Relaxed surfaces of BiGe4Te5 (Immm)

Miller indices refer to the conventional cell with roughly a = 4.2 Å, b = 6.1 Å, c = 22.5 Å. A slab's termination, or an adsorbate's site, needn't be the most stable one. Unless it was free, the lattice is the bulk crystal's, which may come from another functional.

A (112) slab (3 Bi, 12 Ge and 15 Te atoms), relaxed in RPBE with the first 12 atoms held:
30
Lattice="7.4742 0 0 -1.3411 11.8495 0 0 0 24.1053" pbc="T T F"
Te 2.539 3.743 10.208
Bi 3.737 10.823 10.564
Te 6.276 6.052 10.919
Ge 1.341 1.237 11.261
Te 2.539 7.914 11.493
Ge 5.078 3.343 11.91
Te 6.276 10.309 12.23
Ge 1.341 5.426 12.551
Te 3.88 0.855 12.968
Ge 5.078 7.532 13.2
Te 0.143 2.717 13.542
Bi 1.341 9.796 13.897
Bi -0.151 2.647 7.174
Te 1.22 7.219 7.554
Ge 2.655 2.206 7.821
Te 4.901 9.276 8.171
Ge 0.403 4.959 8.827
Ge 3.593 6.947 9.045
Te 1.078 11.531 8.955
Ge -0.249 8.706 9.691
Te 6.305 1.732 9.78
Te 3.954 4.969 14.307
Ge 6.676 0.237 14.768
Te 0.321 6.969 14.81
Ge 2.897 1.84 15.419
Te 3.939 8.977 15.489
Ge 6.246 3.936 15.707
Ge 2.719 6.66 16.265
Te 0.187 11.375 16.277
Te 5.289 1.614 16.876

A (112) slab (3 Bi, 12 Ge and 15 Te atoms), relaxed in RPBE with the first 19 atoms held:
30
Lattice="7.4742 0 0 -1.3411 11.8495 0 0 0 24.1053" pbc="T T F"
Bi -0.151 2.647 5.924
Te 1.22 7.219 6.304
Ge 2.655 2.206 6.571
Te 4.901 9.276 6.921
Ge 0.403 4.959 7.577
Te 1.078 11.531 7.705
Ge 3.593 6.947 7.795
Ge -0.249 8.706 8.441
Te 6.305 1.732 8.53
Te 2.539 3.743 8.958
Bi 3.737 10.823 9.314
Te 6.276 6.052 9.669
Ge 1.341 1.237 10.011
Te 2.539 7.914 10.243
Ge 5.078 3.343 10.66
Te 6.276 10.309 10.98
Ge 1.341 5.426 11.301
Te 3.88 0.855 11.718
Ge 5.078 7.532 11.95
Te -0.004 2.829 12.394
Bi 1.326 9.806 12.964
Te 3.919 4.967 13.064
Ge 6.607 0.277 13.518
Te 0.315 6.947 13.613
Ge 2.875 1.879 14.157
Te 3.948 8.947 14.333
Ge 6.146 3.985 14.573
Ge 2.711 6.602 15.055
Te 0.101 11.48 15.144
Te 5.209 1.603 15.659

A (112) slab with O added as an adsorbate (3 Bi, 12 Ge, 1 O and 15 Te atoms), relaxed in RPBE with the first 19 atoms held:
31
Lattice="7.4742 0 0 -1.3411 11.8495 0 0 0 24.1053" pbc="T T F"
Te 5.289 1.614 5.979
Ge 2.719 6.66 6.591
Te 0.187 11.375 6.579
Ge 6.246 3.936 7.149
Ge 2.897 1.84 7.437
Te 3.939 8.977 7.367
Te 0.321 6.969 8.045
Ge 6.676 0.237 8.087
Te 3.954 4.969 8.548
Bi 1.341 9.796 8.958
Te 0.143 2.717 9.314
Ge 5.078 7.532 9.655
Te 3.88 0.855 9.887
Ge 1.341 5.426 10.304
Te 6.276 10.309 10.625
Ge 5.078 3.343 10.946
Te 2.539 7.914 11.363
Ge 1.341 1.237 11.594
Te 6.276 6.052 11.936
Bi 3.607 10.732 12.638
Te 2.534 3.756 12.798
Te 6.29 1.689 13.121
Ge -0.25 8.753 13.123
Ge 3.55 6.898 13.826
Ge 0.324 5.067 14.012
Te 1.029 11.446 14.013
Te 4.949 9.186 14.813
Ge 2.847 2.176 15.234
Te 1.21 7.27 15.319
Bi 6.711 2.951 15.728
O 1.272 2.429 16.083

A (112) slab with O added as an adsorbate (3 Bi, 12 Ge, 1 O and 15 Te atoms), relaxed in RPBE with the first 19 atoms held:
31
Lattice="7.4742 0 0 -1.3411 11.8495 0 0 0 24.1053" pbc="T T F"
Bi -0.151 2.647 5.924
Te 1.22 7.219 6.304
Ge 2.655 2.206 6.571
Te 4.901 9.276 6.921
Ge 0.403 4.959 7.577
Te 1.078 11.531 7.705
Ge 3.593 6.947 7.795
Ge -0.249 8.706 8.441
Te 6.305 1.732 8.53
Te 2.539 3.743 8.958
Bi 3.737 10.823 9.314
Te 6.276 6.052 9.669
Ge 1.341 1.237 10.011
Te 2.539 7.914 10.243
Ge 5.078 3.343 10.66
Te 6.276 10.309 10.98
Ge 1.341 5.426 11.301
Te 3.88 0.855 11.718
Ge 5.078 7.532 11.95
Te -0.012 2.888 12.271
Te 3.912 4.973 13.021
Bi 1.329 9.757 13.032
Te 0.231 6.847 13.514
Ge 5.006 11.681 13.553
Ge 2.414 1.97 14.302
Te 4.02 9.112 14.273
Ge 6.076 3.823 14.521
Te -0.105 11.359 15.212
O 1.762 3.385 15.431
Ge 2.201 5.131 15.361
Te 4.98 1.504 15.526

A (112) slab with CO added as an adsorbate (3 Bi, 1 C, 12 Ge, 1 O and 15 Te atoms), relaxed in RPBE with the first 19 atoms held:
32
Lattice="7.4742 0 0 -1.3411 11.8495 0 0 0 24.1053" pbc="T T F"
Te 5.289 1.614 5.979
Ge 2.719 6.66 6.591
Te 0.187 11.375 6.579
Ge 6.246 3.936 7.149
Ge 2.897 1.84 7.437
Te 3.939 8.977 7.367
Te 0.321 6.969 8.045
Ge 6.676 0.237 8.087
Te 3.954 4.969 8.548
Bi 1.341 9.796 8.958
Te 0.143 2.717 9.314
Ge 5.078 7.532 9.655
Te 3.88 0.855 9.887
Ge 1.341 5.426 10.304
Te 6.276 10.309 10.625
Ge 5.078 3.343 10.946
Te 2.539 7.914 11.363
Ge 1.341 1.237 11.594
Te 6.276 6.052 11.936
Te 2.572 3.764 12.717
Bi 3.649 10.769 12.688
Te 6.292 1.703 13.118
Ge -0.254 8.637 13.116
Ge 3.559 6.873 13.798
Ge 0.392 4.93 14.046
Te 1.009 11.548 14.032
Te 4.958 9.135 14.818
Ge 2.67 2.242 15.106
Te 1.221 7.179 15.314
Bi -0.152 2.633 15.721
C 1.528 1.085 19.426
O 1.837 0.213 20.09

A (112) slab with CO added as an adsorbate (3 Bi, 1 C, 12 Ge, 1 O and 15 Te atoms), relaxed in RPBE with the first 19 atoms held:
32
Lattice="7.4742 0 0 -1.3411 11.8495 0 0 0 24.1053" pbc="T T F"
Bi -0.151 2.647 5.924
Te 1.22 7.219 6.304
Ge 2.655 2.206 6.571
Te 4.901 9.276 6.921
Ge 0.403 4.959 7.577
Te 1.078 11.531 7.705
Ge 3.593 6.947 7.795
Ge -0.249 8.706 8.441
Te 6.305 1.732 8.53
Te 2.539 3.743 8.958
Bi 3.737 10.823 9.314
Te 6.276 6.052 9.669
Ge 1.341 1.237 10.011
Te 2.539 7.914 10.243
Ge 5.078 3.343 10.66
Te 6.276 10.309 10.98
Ge 1.341 5.426 11.301
Te 3.88 0.855 11.718
Ge 5.078 7.532 11.95
Te -0.002 2.827 12.392
Bi 1.33 9.8 12.965
Te 3.918 4.968 13.066
Ge 6.607 0.275 13.508
Te 0.307 6.948 13.613
Ge 2.875 1.879 14.156
Te 3.945 8.95 14.343
Ge 6.148 3.983 14.572
Ge 2.706 6.602 15.054
Te 0.099 11.477 15.14
Te 5.21 1.603 15.657
C 5.687 6.366 18.318
O 6.332 6.749 19.177

A (112) slab with N added as an adsorbate (3 Bi, 12 Ge, 1 N and 15 Te atoms), relaxed in RPBE with the first 19 atoms held:
31
Lattice="7.4742 0 0 -1.3411 11.8495 0 0 0 24.1053" pbc="T T F"
Te 5.289 1.614 5.979
Ge 2.719 6.66 6.591
Te 0.187 11.375 6.579
Ge 6.246 3.936 7.149
Ge 2.897 1.84 7.437
Te 3.939 8.977 7.367
Te 0.321 6.969 8.045
Ge 6.676 0.237 8.087
Te 3.954 4.969 8.548
Bi 1.341 9.796 8.958
Te 0.143 2.717 9.314
Ge 5.078 7.532 9.655
Te 3.88 0.855 9.887
Ge 1.341 5.426 10.304
Te 6.276 10.309 10.625
Ge 5.078 3.343 10.946
Te 2.539 7.914 11.363
Ge 1.341 1.237 11.594
Te 6.276 6.052 11.936
Bi 3.589 10.796 12.658
Te 2.44 3.773 12.912
Te 6.272 1.72 13.111
Ge -0.203 8.912 13.136
Ge 3.605 6.943 13.799
Ge 0.316 5.106 13.985
Te 1.005 11.409 14.023
Te 4.955 9.251 14.82
Te 1.243 7.261 15.27
Ge 2.633 2.229 15.594
Bi 6.653 3.135 15.768
N 1.029 2.414 16.338

A (112) slab with N added as an adsorbate (3 Bi, 12 Ge, 1 N and 15 Te atoms), relaxed in RPBE with the first 19 atoms held:
31
Lattice="7.4742 0 0 -1.3411 11.8495 0 0 0 24.1053" pbc="T T F"
Te 5.289 1.614 5.979
Ge 2.719 6.66 6.591
Te 0.187 11.375 6.579
Ge 6.246 3.936 7.149
Ge 2.897 1.84 7.437
Te 3.939 8.977 7.367
Te 0.321 6.969 8.045
Ge 6.676 0.237 8.087
Te 3.954 4.969 8.548
Bi 1.341 9.796 8.958
Te 0.143 2.717 9.314
Ge 5.078 7.532 9.655
Te 3.88 0.855 9.887
Ge 1.341 5.426 10.304
Te 6.276 10.309 10.625
Ge 5.078 3.343 10.946
Te 2.539 7.914 11.363
Ge 1.341 1.237 11.594
Te 6.276 6.052 11.936
Bi 3.549 10.802 12.638
Te 2.456 3.836 12.743
Te 6.18 1.687 13.109
Ge -0.126 9.076 13.165
Ge 3.72 7.031 13.795
Ge 0.507 5.32 13.942
Te 1.008 11.526 14.038
Te 4.999 9.349 14.822
N -0.221 4.254 15.309
Te 1.375 7.444 15.266
Bi 5.24 3.285 15.412
Ge 0.433 2.703 16.091

A (112) slab with N added as an adsorbate (3 Bi, 12 Ge, 1 N and 15 Te atoms), relaxed in RPBE with the first 19 atoms held:
31
Lattice="7.4742 0 0 -1.3411 11.8495 0 0 0 24.1053" pbc="T T F"
Te 5.289 1.614 5.979
Ge 2.719 6.66 6.591
Te 0.187 11.375 6.579
Ge 6.246 3.936 7.149
Ge 2.897 1.84 7.437
Te 3.939 8.977 7.367
Te 0.321 6.969 8.045
Ge 6.676 0.237 8.087
Te 3.954 4.969 8.548
Bi 1.341 9.796 8.958
Te 0.143 2.717 9.314
Ge 5.078 7.532 9.655
Te 3.88 0.855 9.887
Ge 1.341 5.426 10.304
Te 6.276 10.309 10.625
Ge 5.078 3.343 10.946
Te 2.539 7.914 11.363
Ge 1.341 1.237 11.594
Te 6.276 6.052 11.936
Bi 3.59 10.528 12.755
Te 2.489 3.661 12.873
Ge -0.123 9.102 12.986
Te 6.118 1.783 13.163
Ge 0.477 5.125 13.83
Te 1.036 11.463 13.966
Ge 4.173 6.552 14.074
Te 5.17 9.171 14.903
N 4.705 5.139 15.413
Bi 6.314 3.64 15.503
Te 1.616 6.786 15.555
Ge 3.087 4.344 15.944

A (112) slab with H added as an adsorbate (3 Bi, 12 Ge, 1 H and 15 Te atoms), relaxed in RPBE with the first 19 atoms held:
31
Lattice="7.4742 0 0 -1.3411 11.8495 0 0 0 24.1053" pbc="T T F"
Te 5.289 1.614 5.979
Ge 2.719 6.66 6.591
Te 0.187 11.375 6.579
Ge 6.246 3.936 7.149
Ge 2.897 1.84 7.437
Te 3.939 8.977 7.367
Te 0.321 6.969 8.045
Ge 6.676 0.237 8.087
Te 3.954 4.969 8.548
Bi 1.341 9.796 8.958
Te 0.143 2.717 9.314
Ge 5.078 7.532 9.655
Te 3.88 0.855 9.887
Ge 1.341 5.426 10.304
Te 6.276 10.309 10.625
Ge 5.078 3.343 10.946
Te 2.539 7.914 11.363
Ge 1.341 1.237 11.594
Te 6.276 6.052 11.936
Bi 3.837 10.74 12.667
Te 2.568 3.71 12.829
Ge -0.211 8.468 13.214
Te 6.327 1.695 13.256
Ge 3.53 6.849 13.799
Te 1.085 11.47 13.962
Ge 0.279 4.813 14.154
Te 4.992 9.07 14.85
Ge 2.286 2.055 14.993
Te 1.208 7.139 15.356
H 3.524 2.36 15.908
Bi -0.256 2.4 15.992

A (112) slab with H added as an adsorbate (3 Bi, 12 Ge, 1 H and 15 Te atoms), relaxed in RPBE with the first 19 atoms held:
31
Lattice="7.4742 0 0 -1.3411 11.8495 0 0 0 24.1053" pbc="T T F"
Bi -0.151 2.647 5.924
Te 1.22 7.219 6.304
Ge 2.655 2.206 6.571
Te 4.901 9.276 6.921
Ge 0.403 4.959 7.577
Te 1.078 11.531 7.705
Ge 3.593 6.947 7.795
Ge -0.249 8.706 8.441
Te 6.305 1.732 8.53
Te 2.539 3.743 8.958
Bi 3.737 10.823 9.314
Te 6.276 6.052 9.669
Ge 1.341 1.237 10.011
Te 2.539 7.914 10.243
Ge 5.078 3.343 10.66
Te 6.276 10.309 10.98
Ge 1.341 5.426 11.301
Te 3.88 0.855 11.718
Ge 5.078 7.532 11.95
Te -0.016 2.948 12.295
Bi 1.504 9.717 13.015
Te 3.87 4.997 13.095
Te 0.278 6.914 13.517
Ge 5.202 11.636 13.561
Ge 2.834 1.787 14.191
Te 4.132 9.095 14.321
Ge 6.156 3.86 14.57
Ge 1.772 5.041 14.979
Te 0.13 11.298 15.163
Te 5.203 1.462 15.604
H 2.442 6.144 15.938
